Relaxed structures from a DFT study of gaseous CdO; name: cadmium monoxide

They can include metastable forms and fragments. An ion may have rearranged or come apart. Learned potentials proposed many of the starting structures.

The neutral form of CdO (1 Cd and 1 O atoms, singlet), relaxed in ωB97X-D3(BJ):
2
pbc="F F F"
Cd 0.649 0.792 0.124
O -0.649 -0.792 -0.124

The cation of CdO (1 Cd and 1 O atoms, charge +1, doublet), relaxed in ωB97X-D3(BJ):
2
pbc="F F F"
Cd 0.614 0.77 0.13
O -0.614 -0.77 -0.13

The anion of CdO (1 Cd and 1 O atoms, charge -1, doublet), relaxed in ωB97X-D3(BJ):
2
pbc="F F F"
Cd 0.624 0.792 0.125
O -0.624 -0.792 -0.125
